Relaxed structures: F-43m CdSe(110) on Imma SiB3(100)

3 cells of CdSe(110) on 1 of SiB3(100), with [001] along [001]; the film is strained by +1.5% and −3.2% in the plane and +0.5% along its normal. The learned potential PET-MAD placed the film on the substrate, for up to three pairs of terminations. DFT then relaxed up to 6 Å on each side of the interface, with the rest of the substrate held and the rest of the film rigid, and the same atoms of each slab alone.

The interface (144 B, 33 Cd, 33 Se and 48 Si atoms), relaxed in r2SCAN+rVV10:
258
Lattice="6.1996 0 0 0 12.5422 0 0 0 61.44" pbc="T T F"
Si 0.878 3.12 6.797
Si 5.349 9.391 6.783
B 5.392 0.054 7.266
B 5.416 6.2 7.263
B 0.81 6.325 7.272
B 0.786 12.472 7.267
B 0.09 1.461 7.655
B 0.117 4.791 7.666
B 6.113 7.732 7.656
B 6.087 11.064 7.664
B 4.787 1.018 8.54
B 4.809 5.244 8.543
B 1.415 7.292 8.543
B 1.392 11.515 8.544
B 1.468 0.83 8.561
Si 3.071 1.993 8.564
Si 3.091 4.279 8.586
B 1.488 5.439 8.573
B 4.734 7.1 8.559
Si 3.13 8.266 8.558
Si 3.109 10.549 8.585
B 4.713 11.708 8.567
B 0.035 1.424 9.49
B 0.052 4.848 9.498
B 6.164 7.695 9.49
B 6.149 11.119 9.496
B 5.236 0.046 10.005
B 5.247 6.225 10.004
B 0.963 6.318 10.007
B 0.952 12.495 10.005
Si 0.398 3.131 10.539
Si 5.808 9.403 10.539
Si 2.701 3.131 10.834
Si 3.504 9.402 10.832
B 4.063 0.028 11.268
B 4.067 6.243 11.267
B 2.137 6.299 11.269
B 2.132 12.514 11.267
B 3.08 1.409 11.813
B 3.081 4.861 11.812
B 3.12 7.68 11.813
B 3.12 11.132 11.812
B 1.681 0.869 12.729
B 4.488 0.934 12.729
Si 6.184 1.94 12.729
Si 6.184 4.332 12.729
B 4.488 5.337 12.729
B 1.681 5.402 12.729
B 4.519 7.14 12.729
B 1.712 7.205 12.729
Si 0.016 8.211 12.729
Si 0.016 10.603 12.729
B 1.712 11.608 12.729
B 4.519 11.673 12.729
B 3.084 1.414 13.655
B 3.084 4.857 13.655
B 3.116 7.685 13.655
B 3.116 11.128 13.655
B 4.062 0.02 14.192
B 2.137 6.291 14.192
B 4.062 6.251 14.192
B 2.137 12.522 14.192
Si 2.706 3.136 14.665
Si 3.494 9.407 14.665
Si 0.394 3.136 14.97
Si 5.806 9.407 14.97
B 5.237 0.02 15.443
B 0.963 6.291 15.443
B 5.237 6.251 15.443
B 0.963 12.522 15.443
B 0.016 1.414 15.979
B 0.016 4.857 15.979
B 6.184 7.685 15.979
B 6.184 11.128 15.979
B 1.419 0.869 16.905
B 4.812 0.934 16.905
Si 3.116 1.94 16.905
Si 3.116 4.332 16.905
B 4.812 5.337 16.905
B 1.419 5.402 16.905
B 4.781 7.14 16.905
B 1.388 7.205 16.905
Si 3.084 8.211 16.905
Si 3.084 10.603 16.905
B 1.388 11.608 16.905
B 4.781 11.673 16.905
B 0.016 1.414 17.832
B 0.016 4.857 17.832
B 6.184 7.685 17.832
B 6.184 11.128 17.832
B 5.237 0.02 18.368
B 0.963 6.291 18.368
B 5.237 6.251 18.368
B 0.963 12.522 18.368
Si 0.394 3.136 18.841
Si 5.806 9.407 18.841
Si 2.706 3.136 19.146
Si 3.494 9.407 19.146
B 4.062 0.02 19.619
B 2.137 6.291 19.619
B 4.062 6.251 19.619
B 2.137 12.522 19.619
B 3.084 1.414 20.155
B 3.084 4.857 20.155
B 3.116 7.685 20.155
B 3.116 11.128 20.155
B 1.681 0.869 21.082
B 4.488 0.934 21.082
Si 6.184 1.94 21.082
Si 6.184 4.332 21.082
B 4.488 5.337 21.082
B 1.681 5.402 21.082
B 4.519 7.14 21.082
B 1.712 7.205 21.082
Si 0.016 8.211 21.082
Si 0.016 10.603 21.082
B 1.712 11.608 21.082
B 4.519 11.673 21.082
B 3.084 1.414 22.008
B 3.084 4.857 22.008
B 3.116 7.685 22.008
B 3.116 11.128 22.008
B 4.062 0.02 22.544
B 2.137 6.291 22.544
B 4.062 6.251 22.544
B 2.137 12.522 22.544
Si 2.706 3.136 23.018
Si 3.494 9.407 23.018
Si 0.394 3.136 23.322
Si 5.806 9.407 23.322
B 5.237 0.02 23.795
B 0.963 6.291 23.795
B 5.237 6.251 23.795
B 0.963 12.522 23.795
B 0.016 1.414 24.332
B 0.016 4.857 24.332
B 6.184 7.685 24.332
B 6.184 11.128 24.332
B 1.419 0.869 25.258
B 4.812 0.934 25.258
Si 3.116 1.94 25.258
Si 3.116 4.332 25.258
B 4.812 5.337 25.258
B 1.419 5.402 25.258
B 4.781 7.14 25.258
B 1.388 7.205 25.258
Si 3.084 8.211 25.258
Si 3.084 10.603 25.258
B 1.388 11.608 25.258
B 4.781 11.673 25.258
B 0.018 1.419 26.173
B 0.018 4.852 26.173
B 6.18 7.679 26.175
B 6.18 11.134 26.175
B 5.229 0.037 26.717
B 5.229 6.234 26.718
B 0.956 6.291 26.732
B 0.956 12.522 26.732
Si 0.35 3.136 27.191
Si 5.832 9.406 27.16
Si 2.65 3.135 27.531
Si 3.526 9.406 27.49
B 4.064 0.058 27.982
B 4.064 6.213 27.983
B 2.112 6.304 28.018
B 2.112 12.509 28.018
B 3.166 7.669 28.5
B 3.166 11.143 28.5
B 3.032 1.408 28.551
B 3.032 4.862 28.551
B 4.596 7.08 29.417
Si 0.033 8.262 29.393
Si 0.033 10.55 29.391
B 4.596 11.732 29.416
B 1.63 0.794 29.532
B 4.477 0.984 29.452
Si 6.189 1.994 29.459
Si 6.189 4.276 29.458
B 4.477 5.286 29.452
B 1.629 5.476 29.532
B 1.757 7.28 29.481
B 1.757 11.532 29.481
B 3.26 7.739 30.305
B 3.261 11.073 30.303
B 3.034 1.395 30.397
B 3.034 4.875 30.396
B 4.061 0.045 30.9
B 4.06 6.224 30.9
B 2.298 6.44 30.953
B 2.299 12.37 30.953
Si 2.53 3.134 31.236
Si 3.845 9.406 31.216
Cd 6.068 9.404 32.536
Cd 5.313 0.442 32.695
Cd 5.311 5.825 32.696
Se 1.448 7.092 32.76
Se 1.45 11.715 32.759
Se 1.08 3.133 32.943
Cd 2.805 3.125 34.972
Cd 3.028 7.308 34.975
Se 4.659 9.395 34.954
Cd 3.03 11.484 34.974
Se 4.506 1.112 35.09
Se 4.505 5.139 35.087
Se 1.474 7.331 37.122
Se 1.475 11.455 37.121
Cd 6.08 0.996 37.196
Se 1.415 3.122 37.198
Cd 6.078 5.247 37.194
Cd 6.029 9.393 37.179
Se 4.54 1.031 39.333
Cd 2.942 3.121 39.333
Se 4.54 5.211 39.333
Cd 2.942 7.301 39.333
Se 4.54 9.392 39.333
Cd 2.942 11.482 39.333
Cd 6.042 1.03 41.504
Se 1.44 3.121 41.503
Cd 6.042 5.211 41.504
Se 1.44 7.302 41.503
Cd 6.042 9.392 41.504
Se 1.44 11.482 41.503
Se 4.54 1.031 43.674
Cd 2.942 3.121 43.675
Se 4.54 5.211 43.674
Cd 2.942 7.301 43.675
Se 4.54 9.392 43.674
Cd 2.942 11.482 43.675
Cd 6.042 1.03 45.845
Se 1.44 3.121 45.845
Cd 6.042 5.211 45.845
Se 1.44 7.302 45.845
Cd 6.042 9.392 45.845
Se 1.44 11.482 45.845
Se 4.54 1.031 48.015
Cd 2.942 3.121 48.016
Se 4.54 5.211 48.015
Cd 2.942 7.301 48.016
Se 4.54 9.392 48.015
Cd 2.942 11.482 48.016
Cd 6.09 1.041 50.126
Cd 6.09 5.221 50.126
Cd 6.09 9.402 50.126
Se 1.49 3.132 50.224
Se 1.49 7.313 50.224
Se 1.49 11.494 50.224
Se 4.548 1.052 52.279
Se 4.548 5.233 52.279
Se 4.548 9.414 52.279
Cd 2.948 3.142 52.484
Cd 2.948 7.323 52.484
Cd 2.948 11.504 52.484
Cd 0.315 1.053 53.943
Cd 0.315 5.233 53.943
Cd 0.315 9.414 53.943
Se 1.595 3.142 54.715
Se 1.595 7.323 54.715
Se 1.595 11.504 54.715

The strained slab of F-43m CdSe(110) alone (33 Cd and 33 Se atoms), relaxed in r2SCAN+rVV10:
66
Lattice="6.1996 0 0 0 12.5422 0 0 0 35.84" pbc="T T F"
Se 1.578 3.117 6.879
Se 1.582 7.298 6.881
Se 1.582 11.478 6.882
Cd 0.298 5.21 7.65
Cd 0.302 1.026 7.654
Cd 0.301 9.388 7.653
Cd 2.934 3.117 9.107
Cd 2.933 7.297 9.112
Cd 2.936 11.477 9.111
Se 4.532 1.025 9.318
Se 4.533 5.209 9.317
Se 4.533 9.388 9.318
Se 1.476 3.11 11.368
Se 1.472 7.292 11.37
Se 1.475 11.471 11.37
Cd 6.075 1.019 11.47
Cd 6.076 5.198 11.47
Cd 6.074 9.383 11.469
Se 4.523 1.008 13.579
Cd 2.925 3.099 13.58
Se 4.523 5.189 13.579
Cd 2.925 7.279 13.58
Se 4.523 9.37 13.579
Cd 2.925 11.46 13.58
Se 1.424 3.099 15.75
Se 1.424 7.28 15.75
Se 1.424 11.46 15.75
Cd 6.025 1.008 15.75
Cd 6.025 5.189 15.75
Cd 6.025 9.37 15.75
Se 4.523 1.008 17.921
Cd 2.925 3.099 17.921
Se 4.523 5.189 17.921
Cd 2.925 7.279 17.921
Se 4.523 9.37 17.921
Cd 2.925 11.46 17.921
Cd 6.025 1.008 20.091
Se 1.424 3.099 20.091
Cd 6.025 5.189 20.091
Se 1.424 7.28 20.091
Cd 6.025 9.37 20.091
Se 1.424 11.46 20.091
Se 4.523 1.008 22.262
Cd 2.925 3.099 22.262
Se 4.523 5.189 22.262
Cd 2.925 7.279 22.262
Se 4.523 9.37 22.262
Cd 2.925 11.46 22.262
Cd 6.074 1.019 24.372
Cd 6.074 5.199 24.372
Cd 6.074 9.38 24.372
Se 1.474 3.11 24.471
Se 1.474 7.291 24.471
Se 1.474 11.472 24.471
Se 4.532 1.03 26.526
Se 4.532 5.211 26.526
Se 4.532 9.391 26.526
Cd 2.932 3.12 26.73
Cd 2.932 7.301 26.73
Cd 2.932 11.481 26.73
Cd 0.299 1.03 28.189
Cd 0.299 5.211 28.189
Cd 0.299 9.392 28.189
Se 1.579 3.12 28.961
Se 1.579 7.301 28.961
Se 1.579 11.482 28.961

The interface (144 B, 33 Cd, 33 Se and 48 Si atoms), relaxed in r2SCAN+rVV10:
258
Lattice="6.1996 0 0 0 12.5422 0 0 0 61.44" pbc="T T F"
Si 3.209 9.412 6.578
Si 5.437 9.403 7.114
B 0.766 0.062 7.493
B 5.363 0.109 7.546
B 0.764 6.2 7.492
B 5.361 6.152 7.547
B 6.125 7.674 7.862
B 6.126 11.131 7.863
B 0.007 1.439 8.01
B 0.007 4.824 8.008
Si 3.087 8.169 8.6
Si 3.088 10.624 8.638
B 1.453 0.928 8.803
Si 3.089 2.025 8.836
Si 3.087 4.229 8.84
B 1.454 5.333 8.803
B 4.716 7.076 8.829
B 1.397 7.182 8.763
B 1.399 11.622 8.765
B 4.718 11.726 8.83
B 4.759 1.021 8.857
B 4.755 5.235 8.855
B 6.17 7.659 9.7
B 6.172 11.147 9.703
B 0.025 1.46 9.776
B 0.023 4.801 9.774
B 0.966 6.275 10.25
B 5.245 0.045 10.279
B 5.244 6.218 10.276
B 0.968 12.529 10.252
Si 5.812 9.402 10.725
Si 0.419 3.131 10.822
Si 3.485 9.407 10.983
Si 2.733 3.134 11.096
B 4.063 0.021 11.523
B 4.062 6.246 11.523
B 2.141 6.293 11.512
B 2.143 12.517 11.513
B 3.12 7.692 12.044
B 3.121 11.119 12.049
B 3.083 1.411 12.072
B 3.082 4.859 12.073
B 1.681 0.869 12.976
B 4.488 0.934 12.976
Si 6.184 1.94 12.976
Si 6.184 4.332 12.976
B 4.488 5.337 12.976
B 1.681 5.402 12.976
B 4.519 7.14 12.976
B 1.712 7.205 12.976
Si 0.016 8.211 12.976
Si 0.016 10.603 12.976
B 1.712 11.608 12.976
B 4.519 11.673 12.976
B 3.084 1.414 13.902
B 3.084 4.857 13.902
B 3.116 7.685 13.902
B 3.116 11.128 13.902
B 4.062 0.02 14.439
B 2.137 6.291 14.439
B 4.062 6.251 14.439
B 2.137 12.522 14.439
Si 2.706 3.136 14.912
Si 3.494 9.407 14.912
Si 0.394 3.136 15.216
Si 5.806 9.407 15.216
B 5.237 0.02 15.69
B 0.963 6.291 15.69
B 5.237 6.251 15.69
B 0.963 12.522 15.69
B 0.016 1.414 16.226
B 0.016 4.857 16.226
B 6.184 7.685 16.226
B 6.184 11.128 16.226
B 1.419 0.869 17.152
B 4.812 0.934 17.152
Si 3.116 1.94 17.152
Si 3.116 4.332 17.152
B 4.812 5.337 17.152
B 1.419 5.402 17.152
B 4.781 7.14 17.152
B 1.388 7.205 17.152
Si 3.084 8.211 17.152
Si 3.084 10.603 17.152
B 1.388 11.608 17.152
B 4.781 11.673 17.152
B 0.016 1.414 18.079
B 0.016 4.857 18.079
B 6.184 7.685 18.079
B 6.184 11.128 18.079
B 5.237 0.02 18.615
B 0.963 6.291 18.615
B 5.237 6.251 18.615
B 0.963 12.522 18.615
Si 0.394 3.136 19.088
Si 5.806 9.407 19.088
Si 2.706 3.136 19.393
Si 3.494 9.407 19.393
B 4.062 0.02 19.866
B 2.137 6.291 19.866
B 4.062 6.251 19.866
B 2.137 12.522 19.866
B 3.084 1.414 20.402
B 3.084 4.857 20.402
B 3.116 7.685 20.402
B 3.116 11.128 20.402
B 1.681 0.869 21.329
B 4.488 0.934 21.329
Si 6.184 1.94 21.329
Si 6.184 4.332 21.329
B 4.488 5.337 21.329
B 1.681 5.402 21.329
B 4.519 7.14 21.329
B 1.712 7.205 21.329
Si 0.016 8.211 21.329
Si 0.016 10.603 21.329
B 1.712 11.608 21.329
B 4.519 11.673 21.329
B 3.084 1.414 22.255
B 3.084 4.857 22.255
B 3.116 7.685 22.255
B 3.116 11.128 22.255
B 4.062 0.02 22.791
B 2.137 6.291 22.791
B 4.062 6.251 22.791
B 2.137 12.522 22.791
Si 2.706 3.136 23.265
Si 3.494 9.407 23.265
Si 0.394 3.136 23.569
Si 5.806 9.407 23.569
B 5.237 0.02 24.042
B 0.963 6.291 24.042
B 5.237 6.251 24.042
B 0.963 12.522 24.042
B 0.016 1.414 24.579
B 0.016 4.857 24.579
B 6.184 7.685 24.579
B 6.184 11.128 24.579
B 1.419 0.869 25.505
B 4.812 0.934 25.505
Si 3.116 1.94 25.505
Si 3.116 4.332 25.505
B 4.812 5.337 25.505
B 1.419 5.402 25.505
B 4.781 7.14 25.505
B 1.388 7.205 25.505
Si 3.084 8.211 25.505
Si 3.084 10.603 25.505
B 1.388 11.608 25.505
B 4.781 11.673 25.505
B 0.021 1.425 26.442
B 0.02 4.846 26.443
B 6.187 7.686 26.418
B 6.187 11.127 26.417
B 5.251 0.02 26.977
B 0.968 6.286 26.958
B 5.25 6.251 26.977
B 0.968 12.527 26.957
Si 5.834 9.406 27.406
Si 0.379 3.134 27.506
Si 3.525 9.406 27.683
Si 2.708 3.135 27.821
B 4.087 0.003 28.249
B 2.146 6.305 28.204
B 4.085 6.269 28.249
B 2.145 12.507 28.203
B 3.104 7.714 28.698
B 3.105 11.099 28.697
B 3.101 1.374 28.804
B 3.101 4.895 28.806
B 1.661 7.258 29.619
B 1.662 11.554 29.618
B 1.672 0.8 29.674
B 1.674 5.469 29.677
B 4.512 7.214 29.701
Si 6.186 8.293 29.665
Si 6.187 10.52 29.664
B 4.514 11.6 29.7
B 4.5 0.856 29.778
B 4.497 5.418 29.777
Si 0.001 1.862 29.856
Si 6.196 4.419 29.854
B 3.054 7.763 30.468
B 3.057 11.052 30.466
B 3.04 1.361 30.623
B 3.044 4.909 30.63
B 2.155 6.397 31.095
B 2.156 12.416 31.096
B 3.893 6.401 31.172
B 3.896 12.413 31.169
Si 2.88 3.129 31.595
Si 0.38 3.157 31.791
Cd 3.797 9.404 31.948
Cd 0.938 0.081 32.908
Cd 0.924 6.17 32.893
Se 4.663 7.047 32.994
Se 4.671 11.75 32.984
Se 4.624 3.024 33.206
Se 1.586 9.472 34.812
Se 1.59 1.134 35.249
Cd 3.14 7.387 35.247
Se 1.562 5.272 35.286
Cd 3.159 11.55 35.252
Cd 3.14 3.229 35.485
Cd 0.364 9.457 37.145
Se 4.747 7.491 37.324
Se 4.758 11.432 37.329
Cd 0.083 0.992 37.378
Se 4.815 3.175 37.435
Cd 0.044 5.374 37.412
Se 1.638 1.095 39.501
Cd 3.236 3.185 39.501
Se 1.638 5.276 39.501
Cd 3.236 7.365 39.501
Se 1.638 9.456 39.501
Cd 3.236 11.546 39.501
Cd 0.136 1.094 41.672
Se 4.738 3.185 41.671
Cd 0.136 5.275 41.672
Se 4.738 7.366 41.671
Cd 0.136 9.456 41.672
Se 4.738 11.547 41.671
Se 1.638 1.095 43.842
Cd 3.236 3.185 43.842
Se 1.638 5.276 43.842
Cd 3.236 7.365 43.842
Se 1.638 9.456 43.842
Cd 3.236 11.546 43.842
Cd 0.136 1.094 46.013
Se 4.738 3.185 46.013
Cd 0.136 5.275 46.013
Se 4.738 7.366 46.013
Cd 0.136 9.456 46.013
Se 4.738 11.547 46.013
Se 1.638 1.095 48.183
Cd 3.236 3.185 48.184
Se 1.638 5.276 48.183
Cd 3.236 7.365 48.184
Se 1.638 9.456 48.183
Cd 3.236 11.546 48.184
Cd 0.088 1.105 50.294
Cd 0.088 5.286 50.294
Cd 0.088 9.466 50.294
Se 4.687 3.196 50.392
Se 4.687 7.377 50.392
Se 4.687 11.558 50.392
Se 1.63 1.116 52.447
Se 1.63 5.297 52.447
Se 1.63 9.478 52.447
Cd 3.229 3.206 52.652
Cd 3.229 7.387 52.652
Cd 3.229 11.568 52.652
Cd 5.862 1.117 54.111
Cd 5.862 5.298 54.111
Cd 5.862 9.478 54.111
Se 4.583 3.207 54.883
Se 4.583 7.387 54.883
Se 4.583 11.568 54.883
